Relaxed surfaces of CaB2 (P6/mmm)

Miller indices refer to the conventional cell with roughly a = 3.2 Å, c = 4.0 Å. A slab's termination, or an adsorbate's site, needn't be the most stable one. Unless it was free, the lattice is the bulk crystal's, which may come from another functional.

A (0001) slab (16 B and 8 Ca atoms), relaxed in r2SCAN+rVV10:
24
Lattice="3.2154 0 0 0 5.5692 0 0 0 31.266" pbc="T T F"
Ca 0 0 7.739
B 1.608 1.077 9.516
B 0 1.848 9.545
B 0 3.721 9.545
B 1.608 4.492 9.516
Ca 0 0 11.545
Ca 1.608 2.785 11.597
B 1.608 0.918 13.603
B 0 1.859 13.603
B 0 3.71 13.603
B 1.608 4.651 13.603
Ca 0 0 15.635
Ca 1.608 2.785 15.631
B 1.608 0.925 17.663
B 0 1.866 17.663
B 0 3.703 17.663
B 1.608 4.644 17.663
Ca 0 0 19.669
Ca 1.608 2.785 19.721
B 1.608 0.937 21.721
B 1.608 4.632 21.721
B 0 1.707 21.75
B 0 3.862 21.75
Ca 1.608 2.785 23.527

A (21-32) slab (22 B and 11 Ca atoms), relaxed in r2SCAN+rVV10:
33
Lattice="5.1802 0 0 -1.1886 7.5125 0 0 0 24.9873" pbc="T T F"
Ca -0.594 6.631 7.62
B 0.988 2.352 8.122
B 1.416 3.943 8.292
Ca 3.853 3.357 8.516
B 2.27 5.351 8.548
B 0.524 1.215 9.213
Ca 2.986 0.453 9.576
B 1.524 2.684 9.641
B 3.342 5.757 9.907
B -0.792 7.325 10.251
Ca 0.712 5.118 10.621
B 2.451 2.878 11.002
B 3.403 4.378 11.269
Ca -0.218 2.169 11.591
B 0.218 7.457 11.871
B 2.409 1.438 12.233
Ca 2.803 6.768 12.494
B 4.386 4.586 12.754
B 0.208 6.078 13.116
Ca 1.832 3.855 13.396
B 3.392 1.645 13.718
B 4.344 3.145 13.986
Ca 0.902 0.905 14.366
B 1.218 6.21 14.737
B 3.453 0.266 15.081
B 0.09 3.339 15.346
Ca 3.808 5.571 15.411
B 1.091 4.808 15.774
B 4.525 0.672 16.439
Ca 2.942 2.666 16.471
B 0.198 2.08 16.695
B 0.626 3.671 16.865
Ca 1.02 6.904 17.368

A (21-30) slab (20 B and 10 Ca atoms), relaxed in r2SCAN+rVV10 with the first 12 atoms held:
30
Lattice="4.0615 0 0 0 8.5071 0 0 0 25.194" pbc="T T F"
B 2.031 0 10.667
Ca 0 6.684 11.018
B 2.031 4.861 11.369
B 2.031 3.038 11.72
Ca 0 1.215 12.071
B 2.031 7.899 12.422
B 2.031 6.076 12.772
Ca 0 4.254 13.123
B 2.031 2.431 13.474
B 2.031 0.608 13.825
Ca 0 7.292 14.176
B 2.031 5.469 14.527
Ca 0 3.94 6.864
B 2.031 6.045 8.292
Ca 0 0.498 8.517
B 2.031 4.399 8.478
B 2.031 2.72 8.64
B 2.031 7.227 9.442
B 2.031 5.477 9.835
Ca 0 3.642 10.02
B 2.031 1.815 10.219
B 2.031 3.654 14.975
Ca 0 1.827 15.174
B 2.031 8.499 15.359
B 2.031 6.749 15.752
B 2.031 2.749 16.554
B 2.031 1.07 16.716
Ca 0 4.971 16.677
B 2.031 7.931 16.902
Ca 0 1.529 18.33

A (11-24) slab (24 B and 12 Ca atoms), relaxed in r2SCAN+rVV10 with the first 12 atoms held:
36
Lattice="5.5692 0 0 0 7.6059 0 0 0 24.4634" pbc="T T F"
Ca 0 2.169 10.944
B 1.856 5.972 10.944
B 3.713 5.972 10.944
Ca 2.785 0.81 11.802
B 0.928 4.612 11.802
B 4.641 4.612 11.802
B 1.856 3.253 12.661
B 3.713 3.253 12.661
Ca 0 7.056 12.661
B 0.928 1.894 13.519
B 4.641 1.894 13.519
Ca 2.785 5.697 13.519
Ca 0 0.442 7.357
B 2.785 1.502 7.948
B 0 2.88 8.059
Ca 2.784 6.405 8.242
B 1.433 2.354 8.276
B 4.136 2.355 8.275
B 1.895 1.001 9.37
B 3.674 1.001 9.37
Ca 0 5.075 9.377
B 0.953 7.335 10.037
B 4.617 7.336 10.037
Ca 2.785 3.579 10.189
Ca 0 4.287 14.275
B 1.832 0.53 14.427
B 3.737 0.53 14.427
Ca 2.785 2.791 15.086
B 0.889 6.864 15.094
B 4.68 6.865 15.094
Ca 0 1.46 16.221
B 1.351 5.512 16.188
B 4.218 5.511 16.189
B 2.784 4.986 16.404
B 0 6.364 16.515
Ca 2.785 7.424 17.107

A (21-31) slab (20 B and 10 Ca atoms), relaxed in r2SCAN+rVV10 with the first 12 atoms held:
30
Lattice="5.1802 0 0 0.1907 6.8902 0 0 0 25.0385" pbc="T T F"
Ca 4.182 0.028 10.566
B 4.777 2.709 10.736
B 1.783 6.543 11.416
Ca 2.186 2.334 11.585
B 2.781 5.015 11.755
B 4.777 1.958 12.434
Ca 0.191 4.64 12.604
B 0.594 0.43 12.774
B 2.781 4.264 13.453
Ca 3.184 0.055 13.623
B 3.779 2.736 13.793
B 0.785 6.57 14.472
Ca 4.976 6.396 6.958
Ca 3.673 2.663 8.158
B 1.445 1.011 8.409
B 2.67 6.597 8.53
B 3.633 5.202 8.805
Ca 1.151 4.565 9.427
B 0.599 1.83 9.559
B 1.543 0.346 9.908
B 3.73 4.252 10.378
Ca 1.14 2.323 14.63
B 1.807 5.055 14.919
B 3.762 2.066 15.277
B 4.748 0.513 15.671
Ca 4.543 4.651 15.927
B 2.127 4.059 16.254
B 2.914 2.7 16.683
B 4.032 1.461 16.773
Ca 1.784 0.051 16.999

A (10-14) slab (44 B and 22 Ca atoms), relaxed in r2SCAN+rVV10:
66
Lattice="6.4308 0 0 0 11.8558 0 0 0 25.5133" pbc="T T F"
Ca 6.427 0.422 7.456
B 2.414 2.659 7.809
B 4.016 2.659 7.809
B 0.804 2.822 7.884
B 5.626 2.823 7.884
Ca 1.643 9.51 8.457
Ca 4.79 9.507 8.462
B 1.593 1.62 9.234
B 4.837 1.62 9.236
B 3.215 2.193 9.223
B 0 2.319 9.312
Ca 0.001 6.738 9.374
Ca 3.215 6.74 9.388
B 1.602 11.714 9.765
B 4.827 11.714 9.765
B 0 10.883 10.038
B 3.216 10.916 10.073
Ca 1.618 4.01 10.448
Ca 4.813 4.012 10.446
B 0.001 9.11 10.603
B 3.215 9.121 10.625
B 1.605 8.248 10.884
B 4.826 8.246 10.888
B 1.607 6.463 11.487
B 4.824 6.468 11.487
Ca 3.215 1.337 11.571
Ca 6.43 1.334 11.559
B 0.002 5.621 11.803
B 3.214 5.622 11.808
Ca 1.6 10.61 12.325
Ca 4.83 10.608 12.332
B 0 3.797 12.564
B 3.215 3.797 12.569
B 1.607 2.993 12.949
B 4.823 2.993 12.945
Ca 0.007 8.036 13.189
Ca 3.208 8.038 13.181
B 1.606 1.169 13.71
B 4.824 1.168 13.706
Ca 4.824 5.453 13.942
B 0.001 0.327 14.027
B 3.214 0.322 14.026
Ca 1.608 5.456 13.954
B 0.003 10.398 14.629
B 3.212 10.4 14.626
B 1.607 9.536 14.91
B 4.823 9.525 14.888
Ca 3.226 2.779 15.067
Ca 6.421 2.781 15.065
B 4.822 7.73 15.44
B 1.607 7.763 15.475
B 0.005 6.932 15.749
B 3.211 6.932 15.749
Ca 1.606 0.052 16.14
Ca 4.823 0.05 16.125
B 1.608 4.471 16.201
B 4.823 4.597 16.291
B 0.014 5.17 16.279
B 3.201 5.17 16.278
Ca 3.248 9.139 17.051
Ca 6.396 9.136 17.056
B 0.803 3.968 17.629
B 2.413 3.967 17.629
B 4.022 4.131 17.704
B 5.624 4.132 17.704
Ca 1.612 6.369 18.057

A (11-24) slab (48 B and 24 Ca atoms), relaxed in r2SCAN+rVV10:
72
Lattice="7.6059 0 0 0 11.1384 0 0 0 25.3219" pbc="T T F"
Ca 0.706 11.116 6.842
B 3.111 7.47 7.75
B 3.625 8.985 7.755
Ca 6.73 2.945 8.009
B 1.999 8.586 8.267
B 2.732 10.268 8.349
B 1.887 6.701 8.415
Ca 6.913 8.111 8.421
B 2.219 0.587 8.716
Ca 5.144 11.084 8.924
Ca 4.768 5.555 9.089
B 0.628 5.881 9.057
B 1.181 9.79 9.096
B 1.145 1.753 9.281
B 0.999 3.423 9.596
Ca 3.604 2.559 9.997
B 7.423 10.272 10.015
B 7.338 0.922 10.137
B 7.477 4.503 10.068
B 7.096 6.198 10.16
Ca 3.717 8.381 10.285
B 5.947 7.241 10.849
B 6.094 9.26 10.808
B 6.047 1.812 10.916
B 5.887 3.561 10.921
Ca 2.211 5.384 11.16
Ca 2.328 11.03 11.165
Ca 0.809 8.181 11.64
B 4.841 10.232 11.637
B 4.742 0.838 11.742
B 4.608 4.513 11.688
B 4.554 6.372 11.706
Ca 0.839 2.672 12.012
B 3.381 3.493 12.557
Ca 7.172 11.021 12.638
B 3.325 1.763 12.667
Ca 6.94 5.451 12.684
B 3.181 7.333 12.655
B 3.126 9.062 12.765
Ca 5.667 8.241 13.31
B 1.953 0.803 13.616
B 1.764 6.408 13.58
B 1.898 10.082 13.634
Ca 5.698 2.611 13.682
B 1.665 4.663 13.684
Ca 4.178 5.461 14.156
Ca 4.295 10.953 14.162
B 0.46 7.381 14.405
B 0.62 9.131 14.401
B 0.559 1.672 14.473
B 0.413 3.691 14.514
Ca 2.789 2.812 15.037
B 7.016 0.629 15.162
B 6.775 6.491 15.185
B 6.69 4.703 15.307
Ca 2.903 8.129 15.325
B 6.636 10.072 15.254
B 5.508 8.992 15.726
B 5.361 7.322 16.041
B 5.326 4.22 16.226
Ca 1.739 11.124 16.233
B 5.878 0.312 16.264
Ca 1.362 5.515 16.398
B 4.288 6.157 16.606
B 4.62 1.132 16.907
Ca 7.2 2.542 16.901
B 3.774 4.699 16.973
B 4.508 3.017 17.055
Ca 7.382 8.515 17.313
B 3.396 1.901 17.572
B 2.881 3.416 17.566
Ca 5.801 5.547 18.48

A (11-24) slab (72 B and 36 Ca atoms), relaxed in r2SCAN+rVV10:
108
Lattice="7.6059 0 0 0 11.1384 0 0 0 30.4728" pbc="T T F"
Ca 0.564 0.014 6.966
B 3.031 7.477 7.776
B 3.547 8.997 7.796
Ca 6.634 2.963 8.039
B 1.931 8.595 8.32
B 1.807 6.664 8.383
Ca 6.874 8.126 8.443
B 2.64 10.297 8.369
B 2.231 0.678 8.681
B 0.543 5.818 9.003
Ca 5.059 11.101 8.983
Ca 4.838 5.605 9.088
B 1.114 1.821 9.237
B 1.115 9.757 9.159
B 0.967 3.508 9.541
B 7.358 10.291 10.045
B 7.286 0.953 10.105
Ca 3.572 2.651 10.057
B 7.411 4.532 10.09
B 7.112 6.249 10.198
Ca 3.724 8.382 10.288
B 5.985 1.841 10.883
B 5.878 3.639 10.875
B 5.983 7.303 10.909
B 6.066 9.286 10.871
Ca 2.216 5.471 11.066
Ca 2.249 11.104 11.119
B 4.67 0.869 11.749
B 4.598 4.596 11.73
Ca 0.837 8.277 11.702
B 4.598 6.412 11.77
B 4.692 10.212 11.763
Ca 0.807 2.701 11.92
B 3.266 3.632 12.64
B 3.244 1.819 12.682
Ca 7.038 5.49 12.713
B 3.23 7.365 12.668
B 3.257 9.225 12.689
Ca 7.094 11.087 12.677
Ca 5.685 2.716 13.484
B 1.871 4.573 13.55
B 1.885 6.457 13.516
Ca 5.71 8.308 13.47
B 1.919 0.894 13.559
B 1.896 10.114 13.552
B 0.532 1.772 14.42
B 0.54 3.676 14.404
Ca 4.333 5.513 14.356
B 0.521 7.348 14.378
B 0.543 9.233 14.372
Ca 4.342 11.078 14.36
B 6.781 0.893 15.236
Ca 2.978 2.741 15.236
B 6.781 4.541 15.236
B 6.781 6.481 15.236
Ca 2.978 8.279 15.236
B 6.781 10.116 15.236
B 5.424 1.772 16.053
B 5.416 3.676 16.069
Ca 1.623 5.513 16.116
B 5.436 7.348 16.094
B 5.413 9.233 16.101
Ca 1.615 11.078 16.113
B 4.038 0.894 16.914
B 4.085 4.573 16.923
B 4.061 10.114 16.921
Ca 0.271 2.716 16.989
B 4.072 6.457 16.957
Ca 0.247 8.308 17.003
B 2.712 1.819 17.791
B 2.691 3.632 17.833
Ca 6.524 5.49 17.76
B 2.727 7.365 17.805
B 2.7 9.225 17.784
Ca 6.469 11.087 17.796
Ca 5.15 2.701 18.553
B 1.286 0.869 18.724
B 1.359 4.596 18.743
B 1.359 6.412 18.703
B 1.264 10.212 18.709
Ca 5.119 8.277 18.771
Ca 3.741 5.471 19.407
Ca 3.708 11.104 19.354
B 7.578 1.841 19.59
B 0.079 3.639 19.598
B 7.58 7.303 19.564
B 7.497 9.286 19.602
Ca 2.232 8.382 20.185
B 6.45 6.249 20.275
B 6.276 0.953 20.368
Ca 2.385 2.651 20.416
B 6.152 4.532 20.383
B 6.204 10.291 20.427
B 4.99 3.508 20.932
B 4.843 1.821 21.236
B 4.842 9.757 21.314
Ca 1.118 5.605 21.385
B 5.414 5.818 21.469
Ca 0.898 11.101 21.489
B 3.726 0.678 21.792
Ca 6.688 8.126 22.03
B 4.149 6.664 22.09
B 3.317 10.297 22.104
B 4.026 8.595 22.153
Ca 6.928 2.963 22.434
B 2.926 7.477 22.697
B 2.41 8.997 22.677
Ca 5.393 0.014 23.506
